Relaxed point defects in ZrO2 (Pca21)

Each is one defect in a periodic cell, named by the atoms that it adds and removes. Nearby atoms may have rearranged, and its site needn't be the most stable one. Unless it was free, the lattice is the bulk crystal's, which may come from another functional.

One interstitial C atom (CO64Zr32, charge +4), loosely relaxed in r2SCAN:
97
Lattice="10.5737 0 0 5.2868 -10.1458 0 5.2868 0 -10.1966" pbc="T T T"
O 6.678 -0.07 -8.984
O 14.665 -9.98 -8.903
O 19.915 -9.406 -8.894
O 12.037 -5.264 -8.863
O 17.307 -5.331 -8.925
O 9.348 -4.936 -8.917
O 14.655 -4.856 -8.92
O 11.99 -0.252 -8.892
C 9.681 -8.229 -8.504
O 10.924 -7.9 -8.408
O 16.581 -7.948 -8.357
O 13.879 -7.281 -8.392
O 6.009 -2.919 -8.427
O 11.308 -2.923 -8.368
O 8.637 -2.202 -8.381
O 14.008 -2.016 -8.382
O 8.761 -7.368 -8.221
Zr 7.746 -3.909 -7.69
Zr 13.146 -9.014 -7.622
Zr 15.676 -6.241 -7.643
Zr 13.129 -3.792 -7.643
Zr 10.378 -1.255 -7.647
Zr 18.045 -9.097 -7.456
Zr 10.517 -5.927 -7.48
Zr 5.25 -1.351 -7.455
O 9.124 -9.983 -6.421
O 6.547 -5.275 -6.374
O 14.459 -4.875 -6.366
O 9.179 -4.802 -6.36
O 6.507 -0.112 -6.367
O 14.397 -9.963 -6.338
O 11.864 -5.101 -6.299
O 11.669 -0.185 -6.306
O 12.457 -7.846 -5.969
O 7.118 -2.788 -5.97
O 9.892 -7.2 -5.852
O 12.511 -2.785 -5.864
O 15.148 -7.267 -5.835
O 4.57 -2.239 -5.787
O 9.84 -2.181 -5.807
O 7.18 -7.965 -5.731
Zr 10.758 -8.899 -5.091
Zr 8.13 -6.256 -5.095
Zr 13.402 -6.251 -5.081
Zr 5.478 -3.958 -5.071
Zr 8.07 -1.205 -5.079
Zr 13.391 -1.174 -5.056
Zr 15.953 -8.923 -4.976
Zr 10.762 -3.796 -5.012
O 9.407 -9.958 -3.842
O 14.628 -9.995 -3.778
O 6.731 -5.303 -3.81
O 12.036 -5.247 -3.801
O 9.373 -4.897 -3.824
O 14.675 -4.906 -3.802
O 6.73 -0.175 -3.815
O 12.021 -0.174 -3.84
O 11.353 -7.937 -3.308
O 8.696 -7.282 -3.32
O 13.989 -7.311 -3.312
O 6.06 -2.894 -3.308
O 11.35 -2.878 -3.251
O 8.681 -2.25 -3.314
O 3.398 -2.178 -3.265
O 5.997 -8.037 -3.119
Zr 7.883 -8.995 -2.613
Zr 10.448 -6.259 -2.566
Zr 7.798 -3.931 -2.562
Zr 13.119 -3.878 -2.553
Zr 5.177 -1.202 -2.565
Zr 10.411 -1.229 -2.573
Zr 13.076 -8.972 -2.529
Zr 5.154 -6.275 -2.517
O 1.352 -0.305 -1.373
O 9.214 -9.963 -1.275
O 11.848 -5.28 -1.289
O 3.907 -4.903 -1.278
O 9.198 -4.889 -1.282
O 6.553 -0.201 -1.262
O 14.509 -9.999 -1.233
O 6.545 -5.281 -1.244
O 7.287 -7.97 -0.742
O 12.534 -7.964 -0.707
O 4.574 -7.297 -0.686
O 9.897 -7.264 -0.732
O 1.985 -2.932 -0.693
O 7.24 -2.907 -0.73
O 4.618 -2.214 -0.728
O 9.871 -2.209 -0.747
Zr 5.645 -9.041 -0.324
Zr 13.347 -6.213 -0.102
Zr 10.751 -8.973 -0.006
Zr 8.149 -6.233 -0.003
Zr 5.463 -3.916 -0.004
Zr 10.763 -3.898 -0.046
Zr 8.068 -1.263 -0.049
Zr 2.856 -1.211 -0.019

One interstitial C atom (CO64Zr32), loosely relaxed in r2SCAN:
97
Lattice="10.5737 0 0 5.2868 -10.1458 0 5.2868 0 -10.1966" pbc="T T T"
Zr 10.749 -8.955 -10.187
Zr 13.297 -6.147 -10.172
Zr 10.696 -3.883 -10.19
C 15.473 -6.933 -10.066
Zr 16.117 -9.058 -10.029
O 14.627 -9.988 -8.882
O 19.954 -9.957 -8.906
O 17.263 -5.273 -8.925
O 11.942 -5.25 -8.914
O 9.327 -4.901 -8.931
O 14.516 -4.707 -8.887
O 6.717 -0.198 -8.903
O 12.024 -0.243 -8.883
O 11.282 -7.96 -8.359
O 13.897 -7.268 -8.426
O 5.986 -2.895 -8.383
O 8.637 -2.21 -8.367
O 8.611 -7.268 -8.346
O 11.256 -2.896 -8.339
O 13.897 -2.129 -8.312
O 16.564 -8.159 -8.023
Zr 15.682 -6.309 -7.734
Zr 7.753 -3.895 -7.656
Zr 13.044 -8.994 -7.638
Zr 18.392 -8.993 -7.582
Zr 10.395 -6.262 -7.647
Zr 13.041 -3.859 -7.627
Zr 5.126 -1.208 -7.641
Zr 10.407 -1.198 -7.607
O 6.497 -5.304 -6.399
O 11.796 -5.266 -6.383
O 9.149 -4.887 -6.398
O 14.448 -4.927 -6.389
O 6.515 -0.2 -6.357
O 9.185 -9.976 -6.324
O 14.429 -9.971 -6.349
O 11.819 -0.252 -6.318
O 12.511 -7.962 -5.84
O 15.146 -7.277 -5.82
O 9.878 -7.25 -5.812
O 7.22 -2.904 -5.819
O 12.523 -2.898 -5.772
O 4.576 -2.218 -5.815
O 9.852 -2.188 -5.805
O 7.288 -8.025 -5.707
Zr 10.747 -8.957 -5.089
Zr 16.039 -8.965 -5.111
Zr 8.069 -6.259 -5.129
Zr 13.397 -6.273 -5.12
Zr 5.441 -3.922 -5.122
Zr 10.743 -3.875 -5.14
Zr 8.084 -1.19 -5.079
Zr 13.392 -1.188 -5.066
O 11.984 -5.248 -3.855
O 9.321 -4.839 -3.885
O 9.37 -9.953 -3.791
O 14.651 -9.957 -3.812
O 6.701 -5.264 -3.83
O 14.633 -4.89 -3.83
O 6.715 -0.168 -3.808
O 12.013 -0.194 -3.779
O 5.989 -7.961 -3.254
O 11.306 -7.923 -3.297
O 13.917 -7.26 -3.258
O 8.647 -7.246 -3.308
O 5.988 -2.873 -3.279
O 11.26 -2.899 -3.266
O 3.349 -2.196 -3.243
O 8.624 -2.171 -3.244
Zr 10.408 -6.185 -2.73
Zr 5.115 -6.264 -2.558
Zr 7.735 -3.868 -2.562
Zr 13.044 -3.883 -2.557
Zr 13.057 -8.967 -2.527
Zr 7.781 -8.949 -2.532
Zr 5.126 -1.168 -2.524
Zr 10.422 -1.179 -2.543
O 14.457 -9.962 -1.261
O 11.755 -5.347 -1.294
O 6.462 -5.223 -1.285
O 3.833 -4.891 -1.278
O 9.145 -4.932 -1.332
O 6.549 -0.23 -1.261
O 9.125 -10.009 -1.249
O 1.215 -0.185 -1.246
O 9.833 -7.482 -0.991
O 12.537 -8.007 -0.655
O 7.237 -7.918 -0.717
O 4.581 -7.256 -0.713
O 1.917 -2.925 -0.726
O 7.228 -2.911 -0.691
O 4.574 -2.197 -0.711
O 9.863 -2.22 -0.714
Zr 13.384 -6.269 -0.008
Zr 10.698 -3.955 -0.012
Zr 2.786 -1.212 -0.001
Zr 8.124 -1.206 0

One interstitial C atom (CO64Zr32, charge -2), loosely relaxed in r2SCAN:
97
Lattice="10.5737 0 0 5.2868 -10.1458 0 5.2868 0 -10.1966" pbc="T T T"
Zr 10.731 -3.867 -10.193
Zr 13.114 -6.549 -9.848
O 14.607 -9.942 -8.955
O 19.912 -9.92 -8.996
O 6.665 -0.248 -8.964
O 11.984 -0.171 -8.953
O 17.283 -5.253 -8.922
O 12.005 -5.079 -8.874
O 9.344 -4.866 -8.936
O 14.623 -4.924 -8.896
C 11.502 -7.748 -8.839
O 16.581 -7.957 -8.366
O 8.631 -7.222 -8.357
O 11.291 -2.821 -8.355
O 8.635 -2.171 -8.372
O 13.933 -2.147 -8.38
O 5.97 -2.902 -8.332
O 14.01 -7.262 -8.082
Zr 18.37 -8.952 -7.699
Zr 7.77 -3.872 -7.666
Zr 10.417 -1.151 -7.671
Zr 5.139 -1.134 -7.703
Zr 13.016 -9.011 -7.607
O 11.022 -8.28 -7.573
Zr 10.445 -6.245 -7.62
Zr 15.754 -6.229 -7.632
Zr 13.109 -3.838 -7.632
O 9.179 -9.954 -6.408
O 14.491 -9.957 -6.39
O 11.852 -5.288 -6.356
O 6.552 -5.248 -6.357
O 9.178 -4.827 -6.374
O 14.489 -4.841 -6.353
O 6.575 -0.284 -6.354
O 11.841 -0.195 -6.422
O 7.278 -7.97 -5.837
O 7.255 -2.902 -5.8
O 12.524 -2.895 -5.8
O 4.595 -2.185 -5.836
O 9.903 -2.175 -5.802
O 15.248 -7.192 -5.735
O 9.898 -7.144 -5.655
O 12.643 -8.048 -5.615
Zr 16.04 -8.962 -5.15
Zr 10.775 -8.917 -5.156
Zr 8.106 -6.237 -5.1
Zr 13.428 -6.246 -5.093
Zr 5.475 -3.867 -5.092
Zr 10.749 -3.913 -5.099
Zr 8.118 -1.194 -5.099
Zr 13.408 -1.183 -5.144
O 9.376 -9.957 -3.884
O 14.648 -9.966 -3.856
O 11.993 -0.211 -3.893
O 6.726 -5.26 -3.793
O 12.006 -5.263 -3.81
O 9.355 -4.888 -3.817
O 14.66 -4.877 -3.809
O 6.712 -0.183 -3.829
O 5.97 -7.988 -3.347
O 8.618 -7.252 -3.279
O 13.906 -7.225 -3.263
O 5.988 -2.874 -3.269
O 11.275 -2.908 -3.265
O 3.34 -2.181 -3.28
O 8.627 -2.221 -3.267
O 11.225 -7.975 -3.212
Zr 7.773 -8.979 -2.652
Zr 13.028 -8.924 -2.591
Zr 5.147 -6.278 -2.554
Zr 5.132 -1.169 -2.581
Zr 10.384 -1.221 -2.598
Zr 10.336 -6.255 -2.489
Zr 7.775 -3.935 -2.489
Zr 13.055 -3.898 -2.549
O 14.376 -10.009 -1.358
O 1.264 -0.269 -1.367
O 9.135 -9.947 -1.317
O 11.793 -5.292 -1.258
O 3.853 -4.88 -1.27
O 9.203 -4.807 -1.287
O 6.478 -0.177 -1.291
O 6.449 -5.255 -1.224
O 7.133 -7.933 -1.004
O 4.467 -7.327 -0.87
O 12.466 -7.951 -0.723
O 1.933 -2.917 -0.704
O 7.21 -2.858 -0.727
O 4.571 -2.172 -0.737
O 9.882 -2.162 -0.704
O 9.748 -7.263 -0.62
Zr 5.459 -9.011 -0.204
Zr 10.712 -8.941 -0.026
Zr 13.396 -6.258 -0.013
Zr 10.687 -3.926 -0.007
Zr 2.8 -1.191 -0.043
Zr 8.076 -1.161 -0.035

One interstitial C atom (CO64Zr32, charge -1, atomic moments summing to 0.7 μB), loosely relaxed in r2SCAN:
97
Lattice="10.5737 0 0 5.2868 -10.1458 0 5.2868 0 -10.1966" pbc="T T T"
Zr 10.741 -8.964 -10.19
Zr 13.373 -6.211 -10.135
Zr 16.079 -8.981 -10.047
C 15.518 -6.88 -10.046
O 19.931 -9.954 -8.914
O 14.601 -9.943 -8.886
O 11.942 -5.259 -8.934
O 17.289 -5.228 -8.933
O 9.329 -4.897 -8.94
O 14.513 -4.683 -8.884
O 6.697 -0.203 -8.911
O 12 -0.222 -8.9
O 5.982 -2.888 -8.375
O 8.631 -2.186 -8.365
O 11.233 -7.989 -8.337
O 8.576 -7.257 -8.341
O 11.251 -2.89 -8.345
O 13.877 -2.116 -8.303
O 13.771 -7.167 -8.172
O 16.532 -8.169 -8.005
Zr 15.656 -6.328 -7.752
Zr 10.391 -6.258 -7.667
Zr 7.753 -3.885 -7.662
Zr 5.119 -1.211 -7.653
Zr 13.025 -8.984 -7.622
Zr 18.376 -8.999 -7.59
Zr 13.033 -3.868 -7.643
Zr 10.402 -1.173 -7.634
O 6.499 -5.307 -6.416
O 11.792 -5.269 -6.399
O 9.152 -4.885 -6.41
O 14.452 -4.908 -6.383
O 6.509 -0.207 -6.362
O 9.175 -9.975 -6.33
O 14.433 -9.967 -6.346
O 11.816 -0.258 -6.324
O 12.513 -7.994 -5.786
O 15.179 -7.26 -5.762
O 9.881 -7.248 -5.82
O 7.225 -2.908 -5.812
O 12.523 -2.904 -5.775
O 4.582 -2.211 -5.808
O 9.855 -2.19 -5.823
O 7.289 -8.033 -5.708
Zr 10.742 -8.963 -5.089
Zr 16.046 -8.97 -5.098
Zr 8.069 -6.258 -5.148
Zr 13.41 -6.283 -5.138
Zr 5.443 -3.932 -5.135
Zr 10.741 -3.88 -5.148
Zr 8.087 -1.194 -5.082
Zr 13.393 -1.195 -5.066
O 11.996 -5.252 -3.882
O 9.317 -4.844 -3.894
O 9.375 -9.961 -3.787
O 14.659 -9.972 -3.809
O 6.698 -5.276 -3.843
O 14.635 -4.891 -3.831
O 6.715 -0.187 -3.814
O 12.023 -0.192 -3.78
O 11.312 -7.937 -3.314
O 8.643 -7.255 -3.33
O 13.919 -7.261 -3.25
O 5.985 -2.89 -3.273
O 11.262 -2.904 -3.278
O 5.995 -7.976 -3.216
O 3.349 -2.195 -3.243
O 8.626 -2.182 -3.25
Zr 10.417 -6.201 -2.736
Zr 5.117 -6.266 -2.555
Zr 7.742 -3.892 -2.563
Zr 13.05 -3.898 -2.567
Zr 13.057 -8.976 -2.537
Zr 7.801 -8.948 -2.523
Zr 5.137 -1.181 -2.516
Zr 10.422 -1.198 -2.53
O 14.46 -9.972 -1.266
O 11.796 -5.322 -1.342
O 6.488 -5.244 -1.296
O 3.847 -4.893 -1.281
O 9.159 -4.915 -1.331
O 1.219 -0.189 -1.253
O 6.545 -0.225 -1.27
O 9.132 -10.006 -1.247
O 9.879 -7.409 -1.059
O 12.578 -8.031 -0.675
O 4.597 -7.247 -0.694
O 1.914 -2.915 -0.736
O 7.222 -2.907 -0.703
O 4.573 -2.203 -0.702
O 9.86 -2.223 -0.705
O 7.268 -7.963 -0.649
Zr 13.354 -6.274 -0.018
Zr 10.701 -3.992 -0.023
Zr 5.428 -3.906 -0.009
Zr 2.782 -1.208 -0.005
Zr 8.109 -1.202 -0.006

One interstitial C atom (CO64Zr32, charge +3, atomic moments summing to 0.7 μB), loosely relaxed in r2SCAN:
97
Lattice="10.5737 0 0 5.2868 -10.1458 0 5.2868 0 -10.1966" pbc="T T T"
Zr 16.043 -8.961 -10.194
O 6.712 -0.1 -8.972
O 14.678 -9.97 -8.897
O 12.03 -5.259 -8.881
O 17.315 -5.306 -8.924
O 9.349 -4.917 -8.917
O 14.658 -4.858 -8.92
O 12.018 -0.212 -8.896
O 20.023 -9.601 -8.846
O 11 -7.944 -8.39
O 16.589 -7.937 -8.357
O 8.781 -7.424 -8.41
O 13.872 -7.275 -8.391
O 6.004 -2.892 -8.386
O 11.304 -2.906 -8.375
O 8.643 -2.191 -8.369
O 13.96 -2.057 -8.399
C 9.728 -8.386 -8.258
Zr 7.75 -3.889 -7.671
Zr 13.123 -9.004 -7.622
Zr 15.683 -6.241 -7.644
Zr 13.116 -3.816 -7.646
Zr 5.17 -1.252 -7.569
Zr 10.399 -1.229 -7.641
Zr 18.122 -9.052 -7.464
Zr 10.496 -5.984 -7.532
O 6.53 -5.277 -6.377
O 14.447 -4.887 -6.37
O 9.181 -4.826 -6.372
O 6.486 -0.144 -6.377
O 9.099 -10.027 -6.341
O 14.391 -9.966 -6.345
O 11.84 -5.144 -6.326
O 11.693 -0.172 -6.32
O 12.46 -7.883 -5.924
O 9.867 -7.215 -5.867
O 7.209 -2.871 -5.866
O 12.519 -2.821 -5.859
O 15.143 -7.276 -5.844
O 4.598 -2.236 -5.849
O 9.865 -2.174 -5.801
O 7.187 -7.954 -5.746
Zr 10.738 -8.922 -5.098
Zr 13.397 -6.257 -5.091
Zr 8.125 -6.241 -5.091
Zr 5.47 -3.924 -5.091
Zr 8.075 -1.21 -5.078
Zr 15.962 -8.938 -5.003
Zr 10.761 -3.816 -5.038
Zr 13.391 -1.204 -5.044
O 9.4 -9.96 -3.812
O 14.636 -9.988 -3.788
O 6.729 -5.29 -3.815
O 12.028 -5.249 -3.809
O 9.373 -4.887 -3.826
O 14.667 -4.896 -3.814
O 6.726 -0.174 -3.82
O 12.023 -0.177 -3.834
O 11.331 -7.934 -3.313
O 8.688 -7.271 -3.31
O 13.978 -7.297 -3.319
O 6.044 -2.885 -3.296
O 11.342 -2.873 -3.264
O 3.404 -2.194 -3.267
O 8.675 -2.225 -3.282
O 6.004 -8.012 -3.165
Zr 7.862 -8.984 -2.599
Zr 10.447 -6.254 -2.56
Zr 7.79 -3.919 -2.566
Zr 13.104 -3.89 -2.552
Zr 5.17 -1.194 -2.55
Zr 10.421 -1.212 -2.567
Zr 13.071 -8.958 -2.549
Zr 5.154 -6.26 -2.545
O 9.2 -9.953 -1.26
O 6.541 -5.267 -1.255
O 11.841 -5.268 -1.283
O 3.902 -4.891 -1.277
O 9.195 -4.87 -1.279
O 1.32 -0.259 -1.35
O 6.544 -0.188 -1.264
O 14.489 -9.973 -1.248
O 7.271 -7.955 -0.738
O 12.52 -7.947 -0.741
O 4.581 -7.279 -0.74
O 9.891 -7.253 -0.726
O 1.976 -2.908 -0.701
O 7.235 -2.885 -0.738
O 4.615 -2.2 -0.718
O 9.884 -2.179 -0.718
Zr 5.591 -8.998 -0.276
Zr 13.379 -6.233 -0.084
Zr 8.067 -1.232 -0.052
Zr 8.139 -6.229 -0.012
Zr 5.464 -3.903 -0.009
Zr 10.769 -3.887 -0.031
Zr 2.846 -1.192 -0.009

One interstitial C atom (CO128Zr64, charge +2), relaxed in r2SCAN:
193
Lattice="0 10.1458 10.1966 0 10.1458 -10.1966 -10.5737 10.1458 0" pbc="T T T"
O -1.196 10.322 -8.911
O -3.832 15.006 -8.924
O -6.486 15.375 -8.929
O -9.129 20.077 -8.901
O -1.893 13 -8.391
O -7.209 18.021 -8.373
Zr -0.163 8.918 -7.638
Zr -2.8 11.329 -7.64
Zr -5.439 14.028 -7.649
Zr -8.086 16.364 -7.647
O -1.42 10.326 -6.367
O -4.056 15.028 -6.371
O -6.705 15.392 -6.374
O -9.346 20.096 -6.37
O -6.725 20.446 -6.324
O -8.646 22.498 -5.883
O -0.711 7.951 -5.822
O -3.35 12.336 -5.824
O -5.99 13.036 -5.804
O -0.715 13.025 -5.825
O -8.635 17.392 -5.806
O -3.357 17.425 -5.836
O -6.007 18.081 -5.785
Zr -2.486 8.964 -5.094
Zr -5.112 11.337 -5.111
Zr -7.765 14.032 -5.097
Zr -2.476 14.03 -5.099
Zr -10.413 16.392 -5.114
Zr -5.107 16.395 -5.111
Zr -7.773 19.091 -5.073
Zr -10.415 21.481 -5.1
O -1.215 5.273 -3.819
O -3.868 9.977 -3.821
O -6.508 10.345 -3.836
O -1.222 10.351 -3.825
O -9.153 15.036 -3.822
O -3.87 15.029 -3.822
O -6.509 15.416 -3.844
O -1.224 15.405 -3.812
O -9.146 20.124 -3.824
O -3.851 20.109 -3.811
O -6.487 20.48 -3.806
O -9.144 25.184 -3.814
O -1.934 7.97 -3.266
O -4.591 12.355 -3.257
O -1.934 13.032 -3.268
O -9.861 17.44 -3.287
O -4.572 17.408 -3.266
O -1.918 18.112 -3.255
O -9.852 22.498 -3.295
O -7.194 23.155 -3.324
O -7.195 13.05 -3.21
O -7.215 18.137 -3.241
Zr -0.163 3.889 -2.574
Zr -2.794 6.257 -2.552
Zr -5.431 8.948 -2.559
Zr -0.167 9 -2.569
Zr -8.031 11.278 -2.612
Zr -5.425 14.087 -2.604
Zr -2.79 16.409 -2.557
Zr -8.117 16.464 -2.612
Zr -8.076 21.481 -2.552
Zr -2.814 11.341 -2.538
Zr -0.154 14.035 -2.543
Zr -5.422 19.126 -2.544
O -1.413 5.248 -1.265
O -4.033 9.901 -1.277
O -6.684 10.271 -1.307
O -1.411 10.351 -1.272
O -4.07 15.028 -1.273
O -9.372 15.088 -1.292
O -1.425 15.413 -1.265
O -6.655 15.548 -1.336
O -9.342 20.096 -1.273
O -4.052 20.12 -1.267
O -6.702 20.495 -1.269
O -9.352 25.186 -1.268
O -0.567 2.886 -0.705
O -3.326 7.24 -0.713
O -5.977 7.925 -0.733
O -0.697 7.982 -0.742
O -3.385 12.337 -0.729
O -0.711 13.03 -0.718
O -8.607 17.369 -0.677
O -3.328 17.417 -0.73
O -0.683 18.127 -0.7
O -5.961 18.155 -0.683
O -8.64 22.488 -0.739
O -3.312 22.488 -0.724
O -5.985 23.17 -0.739
O -8.645 27.578 -0.741
O -8.211 12.387 -0.556
O -6.03 13.184 -0.546
Zr -2.455 3.887 0.001
Zr -5.109 6.231 -0.009
Zr -7.722 8.921 0.02
Zr -2.476 8.961 -0.011
Zr -2.479 14.022 -0.008
Zr -7.835 14.477 -0.049
Zr -10.465 16.47 0.023
Zr -5.073 16.459 -0.013
Zr -7.759 19.125 -0.002
Zr -2.471 19.12 -0.004
Zr -10.402 21.473 0
Zr -5.115 21.485 0
Zr -7.76 24.177 -0.007
Zr -10.411 26.541 -0.001
Zr -5.088 11.228 0.059
Zr -10.434 11.308 0.073
C -6.968 12.313 0.151
O -1.202 5.251 1.292
O -3.844 9.941 1.297
O -1.219 10.339 1.283
O -3.859 15.04 1.276
O -9.163 15.104 1.323
O -1.216 15.404 1.28
O -6.524 15.461 1.272
O -9.14 20.117 1.28
O -3.842 20.109 1.282
O -6.493 20.491 1.275
O -9.146 25.164 1.273
O -6.468 10.172 1.378
O -7.223 12.931 1.446
O -4.563 7.222 1.824
O -1.917 7.94 1.803
O -9.82 12.33 1.839
O -4.597 12.335 1.844
O -1.945 13.03 1.834
O -9.869 17.446 1.839
O -4.565 17.414 1.825
O -7.225 18.138 1.85
O -1.931 18.104 1.825
O -9.862 22.479 1.837
O -4.565 22.477 1.832
O -7.215 23.167 1.828
O -9.866 27.529 1.839
Zr -2.787 6.248 2.542
Zr -0.161 14.028 2.541
Zr -5.391 14.072 2.538
Zr -2.789 16.408 2.547
Zr -5.436 19.123 2.537
Zr -0.154 3.878 2.569
Zr -5.419 8.885 2.604
Zr -0.17 8.989 2.557
Zr -8.102 11.224 2.598
Zr -2.803 11.333 2.564
Zr -8.1 16.482 2.611
Zr -8.084 21.478 2.55
O -1.423 5.252 3.837
O -4.073 9.968 3.848
O -1.426 10.343 3.846
O -9.363 15.043 3.846
O -4.073 15.027 3.816
O -6.714 15.381 3.804
O -1.424 15.398 3.83
O -9.353 20.11 3.838
O -4.062 20.102 3.83
O -6.693 20.483 3.823
O -9.354 25.153 3.832
O -6.05 12.98 4.231
O -0.712 7.957 4.376
O -3.362 12.351 4.378
O -0.695 13.025 4.396
O -8.645 17.416 4.403
O -3.345 17.404 4.375
O -6 18.089 4.355
O -8.618 22.464 4.414
Zr -2.472 8.962 5.111
Zr -5.132 11.337 5.093
Zr -7.775 14.041 5.094
Zr -2.472 14.031 5.102
Zr -10.428 16.409 5.116
Zr -5.12 16.41 5.098
Zr -7.751 19.115 5.084
Zr -10.4 21.478 5.117
O -1.196 10.337 6.399
O -3.85 15.03 6.367
O -6.497 15.396 6.358
O -9.134 20.083 6.384
O -4.558 12.35 6.902
O -1.902 13.03 6.934
O -9.869 17.415 6.94
O -4.565 17.397 6.915
O -7.203 18.096 6.901
O -9.802 22.481 6.986
Zr -2.794 11.328 7.645
Zr -5.437 14.039 7.638
Zr -8.087 16.408 7.639
Zr -0.139 8.976 7.677
O -1.419 10.345 8.947
O -4.056 15.022 8.917
O -6.711 15.399 8.913
O -9.329 20.231 8.945

One interstitial C atom (CO128Zr64, charge +1, atomic moments summing to 0.7 μB), loosely relaxed in r2SCAN:
193
Lattice="0 10.1458 10.1966 0 10.1458 -10.1966 -10.5737 10.1458 0" pbc="T T T"
O -1.207 10.323 -8.923
O -3.866 15.008 -8.932
O -6.508 15.388 -8.936
O -9.134 20.107 -8.915
O -1.933 13.013 -8.372
O -7.222 18.082 -8.367
Zr -0.166 8.952 -7.652
Zr -2.807 11.315 -7.654
Zr -5.448 14.024 -7.663
Zr -8.098 16.391 -7.661
O -1.43 10.324 -6.37
O -4.059 15.017 -6.387
O -6.711 15.403 -6.4
O -9.361 20.104 -6.373
O -0.716 7.954 -5.82
O -3.352 12.326 -5.83
O -0.716 13.022 -5.818
O -5.984 13.05 -5.804
O -8.644 17.405 -5.827
O -3.348 17.407 -5.837
O -6.01 18.1 -5.805
O -8.65 22.484 -5.849
Zr -5.105 16.415 -5.154
Zr -2.493 8.955 -5.098
Zr -5.123 11.332 -5.102
Zr -7.789 14.038 -5.131
Zr -2.476 14.017 -5.112
Zr -10.417 16.4 -5.105
Zr -7.787 19.104 -5.091
Zr -10.414 21.471 -5.105
O -3.868 15.048 -3.858
O -6.529 15.464 -3.884
O -1.222 5.257 -3.821
O -3.866 9.973 -3.807
O -6.497 10.335 -3.806
O -1.23 10.341 -3.825
O -9.149 15.028 -3.812
O -1.224 15.395 -3.817
O -9.156 20.111 -3.825
O -3.859 20.086 -3.804
O -6.5 20.472 -3.821
O -9.15 25.167 -3.817
O -1.939 7.957 -3.268
O -4.562 12.37 -3.284
O -7.198 13.036 -3.315
O -1.944 13.028 -3.261
O -9.867 17.415 -3.281
O -4.584 17.392 -3.283
O -7.239 18.112 -3.258
O -1.932 18.091 -3.259
O -9.868 22.476 -3.278
O -7.224 23.164 -3.29
Zr -5.439 14.128 -2.75
Zr -0.173 3.88 -2.559
Zr -2.813 6.246 -2.56
Zr -5.452 8.94 -2.557
Zr -0.16 8.98 -2.576
Zr -0.159 14.028 -2.553
Zr -8.113 16.422 -2.552
Zr -5.448 19.101 -2.557
Zr -8.071 11.336 -2.55
Zr -2.806 11.331 -2.543
Zr -2.803 16.413 -2.548
Zr -8.083 21.471 -2.55
O -1.443 5.253 -1.27
O -4.009 9.88 -1.264
O -1.404 10.337 -1.276
O -4.114 14.957 -1.291
O -9.411 15.065 -1.259
O -6.738 15.304 -1.316
O -1.44 15.396 -1.27
O -9.349 20.086 -1.274
O -4.07 20.082 -1.263
O -6.71 20.459 -1.268
O -9.363 25.173 -1.27
O -6.678 10.32 -1.242
O -6.001 12.839 -0.952
O -0.694 7.958 -0.753
O -0.694 2.88 -0.72
O -3.337 7.225 -0.704
O -5.981 7.948 -0.712
O -3.367 12.279 -0.651
O -8.596 12.386 -0.735
O -0.719 13.017 -0.72
O -8.635 17.38 -0.699
O -3.363 17.373 -0.724
O -6.012 18.058 -0.731
O -0.71 18.095 -0.724
O -8.645 22.473 -0.732
O -3.349 22.465 -0.725
O -6.003 23.159 -0.731
O -8.639 27.552 -0.727
Zr -2.488 3.874 -0.012
Zr -5.127 6.234 -0.007
Zr -7.762 8.942 0.002
Zr -2.43 8.916 -0.02
Zr -10.404 11.331 0.002
Zr -2.461 14.02 0
Zr -7.932 14.153 0.037
Zr -10.458 16.423 0.012
Zr -5.148 16.376 0
Zr -7.771 19.099 0.002
Zr -2.484 19.093 -0.007
Zr -10.406 21.459 -0.003
Zr -5.125 21.465 -0.005
Zr -7.77 24.171 -0.007
Zr -10.415 26.54 -0.004
Zr -4.997 11.092 0.122
C -5.59 13.391 0.085
O -1.235 5.244 1.282
O -3.828 9.861 1.308
O -6.491 10.29 1.315
O -1.213 10.316 1.287
O -3.853 15.033 1.277
O -9.212 15.056 1.306
O -1.217 15.387 1.273
O -6.609 15.523 1.295
O -9.149 20.104 1.276
O -3.855 20.09 1.281
O -6.498 20.476 1.276
O -9.151 25.167 1.276
O -7.234 13.019 1.745
O -1.907 7.919 1.802
O -9.848 12.35 1.811
O -1.948 13.025 1.839
O -9.865 17.421 1.828
O -4.59 17.397 1.816
O -1.937 18.092 1.821
O -9.867 22.473 1.822
O -4.58 22.466 1.826
O -7.224 23.166 1.827
O -9.871 27.55 1.817
O -4.591 7.22 1.855
O -7.246 18.154 1.867
O -4.578 12.164 2.056
Zr -2.803 6.236 2.531
Zr -5.456 14.007 2.484
Zr -0.159 14.023 2.546
Zr -2.805 16.395 2.547
Zr -5.446 19.102 2.549
Zr -8.088 21.464 2.541
Zr -0.183 3.879 2.561
Zr -5.449 8.912 2.597
Zr -0.156 8.961 2.561
Zr -8.094 11.31 2.555
Zr -2.765 11.32 2.603
Zr -8.096 16.443 2.579
O -1.431 5.247 3.83
O -6.726 10.313 3.838
O -9.36 15.034 3.832
O -4.069 14.993 3.804
O -6.7 15.373 3.809
O -1.422 15.399 3.824
O -9.342 20.096 3.836
O -4.069 20.094 3.838
O -6.701 20.488 3.836
O -9.36 25.174 3.826
O -4.054 9.92 3.854
O -1.404 10.311 3.855
O -6.008 13.008 4.338
O -0.709 7.939 4.379
O -0.7 13.017 4.375
O -8.632 17.405 4.411
O -3.356 17.392 4.37
O -5.997 18.086 4.376
O -8.637 22.479 4.363
O -3.303 12.287 4.458
Zr -2.477 8.953 5.111
Zr -5.121 11.327 5.081
Zr -7.765 14.03 5.085
Zr -2.479 14.028 5.095
Zr -10.416 16.393 5.107
Zr -5.124 16.372 5.074
Zr -7.755 19.113 5.101
Zr -10.398 21.469 5.108
O -1.206 10.322 6.389
O -3.865 15.02 6.364
O -6.507 15.4 6.365
O -9.131 20.107 6.389
O -4.584 12.323 6.927
O -1.928 13.026 6.939
O -9.87 17.403 6.936
O -4.578 17.399 6.917
O -7.219 18.102 6.937
O -9.842 22.48 6.927
Zr -2.807 11.319 7.642
Zr -5.454 14.021 7.637
Zr -8.095 16.393 7.638
Zr -0.147 8.964 7.659
O -1.423 10.325 8.931
O -4.078 15.014 8.914
O -6.719 15.396 8.917
O -9.338 20.127 8.933
